Relaxed structures: F-43m GaP(100) on Cm InGa3N4(010) [wurtzite (11-20)]

4 cells of GaP(100) on 1 of InGa3N4(010), with [010] along [001]; the film is strained by +4.5% and −1.9% in the plane and −1.0% along its normal. The learned potential PET-MAD placed the film on the substrate, for up to three pairs of terminations. DFT then relaxed up to 6 Å on each side of the interface, with the rest of the substrate held and the rest of the film rigid, and the same atoms of each slab alone.

The strained slab of F-43m GaP(100) alone (28 Ga and 28 P atoms), relaxed in r2SCAN+rVV10:
56
Lattice="5.6767 0 0 0.0513 10.6655 0 0 0 30.24" pbc="T T F"
Ga 1.69 2.111 6.748
Ga 1.716 7.444 6.748
P 0.114 0.606 6.934
P 3.266 3.617 6.933
P 0.14 5.938 6.933
P 3.292 8.95 6.933
Ga 4.527 2.111 8.358
Ga 1.703 4.778 8.391
Ga 4.554 7.444 8.358
Ga 1.728 10.11 8.391
P 3.109 0.782 9.738
P 0.269 3.441 9.737
P 3.135 6.115 9.738
P 0.295 8.774 9.737
Ga 1.687 2.11 11.085
Ga 4.539 4.776 11.087
Ga 1.713 7.443 11.084
Ga 4.564 10.109 11.087
P 0.262 0.777 12.427
P 3.113 3.443 12.427
P 0.287 6.109 12.427
P 3.138 8.776 12.427
Ga 4.526 2.109 13.777
Ga 1.7 4.775 13.777
Ga 4.551 7.442 13.777
Ga 1.726 10.108 13.777
P 3.1 0.777 15.117
P 0.274 3.443 15.117
P 3.126 6.109 15.117
P 0.3 8.776 15.117
Ga 1.687 2.109 16.467
Ga 4.538 4.775 16.467
Ga 1.713 7.442 16.467
Ga 4.564 10.108 16.467
P 0.262 0.777 17.808
P 3.113 3.443 17.808
P 0.287 6.109 17.808
P 3.138 8.776 17.808
Ga 4.529 2.112 19.158
Ga 1.703 4.779 19.154
Ga 4.554 7.445 19.158
Ga 1.729 10.111 19.154
P 3.104 0.775 20.487
P 0.271 3.455 20.489
P 3.13 6.107 20.487
P 0.297 8.787 20.489
Ga 1.688 2.115 21.844
Ga 1.714 7.448 21.844
Ga 4.539 4.782 21.881
Ga 4.565 10.115 21.881
P 0.107 0.966 23.293
P 3.265 3.272 23.294
P 0.133 6.298 23.293
P 3.29 8.605 23.294
Ga 1.695 4.782 23.413
Ga 1.72 10.115 23.413

The interface (70 Ga, 14 In, 56 N and 28 P atoms), relaxed in r2SCAN+rVV10:
168
Lattice="5.6767 0 0 0.0513 10.6655 0 0 0 56" pbc="T T F"
N 0.993 0.773 7.304
N 2.895 3.227 7.516
In 2.765 5.261 7.457
N 0.87 6.091 7.462
N 2.797 8.745 7.645
Ga 2.637 10.587 7.728
Ga 1.182 2.551 7.758
Ga 1.158 7.874 7.809
In 5.63 0.019 8.979
Ga 5.699 5.362 9.045
N 3.924 6.105 9.007
N 3.65 0.702 9.121
Ga 3.817 2.658 9.095
N 0.016 3.348 9.107
Ga 3.828 8.039 9.116
N 5.69 8.57 9.174
N 1.018 0.766 10.688
In 2.882 5.346 10.706
N 0.857 5.998 10.729
Ga 2.792 0.013 10.761
Ga 0.97 2.702 10.774
N 2.871 3.216 10.752
Ga 0.977 7.957 10.784
N 2.851 8.668 10.768
In 0.002 0 12.367
N 3.672 0.67 12.367
Ga 3.78 2.625 12.367
N 5.662 3.346 12.367
Ga 5.674 5.354 12.367
N 3.914 6.117 12.367
Ga 3.816 8.043 12.367
N 0.043 8.541 12.367
Ga 2.81 0.021 13.999
N 1.05 0.784 13.999
Ga 0.952 2.711 13.999
N 2.856 3.208 13.999
In 2.866 5.333 13.999
N 0.859 6.002 13.999
Ga 0.968 7.957 13.999
N 2.85 8.679 13.999
In 0.002 0 15.63
N 3.672 0.67 15.63
Ga 3.78 2.625 15.63
N 5.662 3.346 15.63
Ga 5.674 5.354 15.63
N 3.914 6.117 15.63
Ga 3.816 8.043 15.63
N 0.043 8.541 15.63
Ga 2.81 0.021 17.262
N 1.05 0.784 17.262
Ga 0.952 2.711 17.262
N 2.856 3.208 17.262
In 2.866 5.333 17.262
N 0.859 6.002 17.262
Ga 0.968 7.957 17.262
N 2.85 8.679 17.262
In 0.002 0 18.894
N 3.672 0.67 18.894
Ga 3.78 2.625 18.894
N 5.662 3.346 18.894
Ga 5.674 5.354 18.894
N 3.914 6.117 18.894
Ga 3.816 8.043 18.894
N 0.043 8.541 18.894
Ga 2.81 0.021 20.526
N 1.05 0.784 20.526
Ga 0.952 2.711 20.526
N 2.856 3.208 20.526
In 2.866 5.333 20.526
N 0.859 6.002 20.526
Ga 0.968 7.957 20.526
N 2.85 8.679 20.526
In 0.002 0 22.157
N 3.672 0.67 22.157
Ga 3.78 2.625 22.157
N 5.662 3.346 22.157
Ga 5.674 5.354 22.157
N 3.914 6.117 22.157
Ga 3.816 8.043 22.157
N 0.043 8.541 22.157
Ga 2.81 0.021 23.789
N 1.05 0.784 23.789
Ga 0.952 2.711 23.789
N 2.856 3.208 23.789
In 2.866 5.333 23.789
N 0.859 6.002 23.789
Ga 0.968 7.957 23.789
N 2.85 8.679 23.789
N 5.662 8.562 25.312
N 3.679 0.695 25.41
Ga 3.826 2.637 25.368
Ga 5.685 5.353 25.417
Ga 3.787 8.051 25.396
In 0.018 0.006 25.481
N 0.033 3.338 25.461
N 3.911 6.108 25.473
N 2.695 8.69 26.949
Ga 2.806 0.008 26.999
N 2.955 3.294 27.027
N 0.901 6.008 26.991
Ga 0.831 7.983 26.972
Ga 1.089 2.712 27.077
N 1.035 0.801 27.15
In 2.932 5.418 27.203
N 5.313 8.672 28.273
Ga 4.165 2.709 28.36
N 3.719 0.873 28.594
Ga 3.618 7.94 28.567
Ga 0.223 5.543 28.748
N 0.21 3.428 28.819
In 0.218 10.523 28.942
N 4.056 5.938 28.968
P 2.529 0.739 29.902
P 1.651 7.21 29.949
Ga 1.042 2.651 30.549
Ga 3.331 5.892 30.826
Ga 0.322 8.57 31.29
Ga 3.999 10.36 31.445
P 2.19 4.161 32.035
P 5.163 1.586 32.216
P 4.868 6.82 32.381
P 2.142 9.463 32.598
Ga 3.615 2.884 33.506
Ga 0.735 5.433 33.533
Ga 0.776 0.304 33.764
Ga 3.526 8.072 33.849
P 2.228 1.608 35.017
P 4.993 4.168 34.958
P 2.081 6.728 35.047
P 5.022 9.532 35.017
Ga 3.555 0.176 36.36
Ga 0.729 2.842 36.36
Ga 3.58 5.508 36.36
Ga 0.755 8.175 36.36
P 4.98 1.51 37.7
P 2.155 4.176 37.7
P 5.006 6.842 37.7
P 2.18 9.509 37.7
Ga 0.716 0.176 39.05
Ga 3.567 2.842 39.05
Ga 0.742 5.508 39.05
Ga 3.593 8.175 39.05
P 2.142 1.51 40.391
P 4.993 4.176 40.391
P 2.167 6.842 40.391
P 5.019 9.509 40.391
Ga 3.555 0.176 41.74
Ga 0.729 2.842 41.74
Ga 3.58 5.508 41.74
Ga 0.755 8.175 41.74
P 4.979 1.51 43.059
P 2.152 4.178 43.089
P 5.005 6.842 43.059
P 2.178 9.511 43.089
Ga 0.688 0.192 44.425
Ga 3.594 2.832 44.416
Ga 0.713 5.524 44.425
Ga 3.62 8.165 44.416
P 2.145 1.512 45.749
P 2.171 6.845 45.749
P 4.993 4.17 45.814
P 5.018 9.503 45.814
Ga 1.087 3.175 47.046
Ga 3.232 5.175 47.042
Ga 1.113 8.507 47.046
Ga 3.258 10.508 47.042
P 2.109 4.233 48.728
P 2.135 9.566 48.728

The strained slab of F-43m GaP(100) alone (28 Ga and 28 P atoms), relaxed in r2SCAN+rVV10:
56
Lattice="5.6767 0 0 0.0513 10.6655 0 0 0 33.6" pbc="T T F"
P 2.104 1.499 7.111
P 2.132 6.833 7.11
Ga 3.182 0.532 8.791
Ga 1.081 2.522 8.792
Ga 3.208 5.865 8.791
Ga 1.107 7.853 8.792
P 4.967 1.528 10.015
P 4.993 6.861 10.015
P 2.147 4.19 10.089
P 2.172 9.523 10.089
Ga 0.681 0.185 11.418
Ga 3.575 2.86 11.424
Ga 0.707 5.517 11.419
Ga 3.6 8.192 11.424
P 2.127 1.521 12.758
P 4.98 4.189 12.772
P 2.153 6.854 12.758
P 5.005 9.522 12.771
Ga 3.539 0.187 14.113
Ga 0.713 2.854 14.113
Ga 3.564 5.52 14.113
Ga 0.739 8.186 14.113
P 4.964 1.521 15.453
P 2.139 4.188 15.453
P 4.99 6.854 15.453
P 2.164 9.52 15.453
Ga 0.701 0.187 16.803
Ga 3.552 2.854 16.803
Ga 0.726 5.52 16.803
Ga 3.577 8.186 16.803
P 2.126 1.521 18.143
P 4.977 4.188 18.143
P 2.152 6.854 18.143
P 5.003 9.52 18.143
Ga 3.539 0.187 19.493
Ga 0.713 2.854 19.493
Ga 3.564 5.52 19.493
Ga 0.739 8.186 19.493
P 4.963 1.521 20.812
P 2.136 4.19 20.842
P 4.989 6.854 20.812
P 2.162 9.523 20.842
Ga 0.672 0.203 22.177
Ga 3.578 2.844 22.169
Ga 0.698 5.536 22.177
Ga 3.604 8.177 22.169
P 2.13 1.523 23.502
P 2.155 6.856 23.502
P 4.977 4.182 23.567
P 5.003 9.515 23.567
Ga 1.071 3.186 24.799
Ga 3.216 5.186 24.795
Ga 1.097 8.519 24.799
Ga 3.242 10.519 24.795
P 2.094 4.244 26.481
P 2.119 9.577 26.481
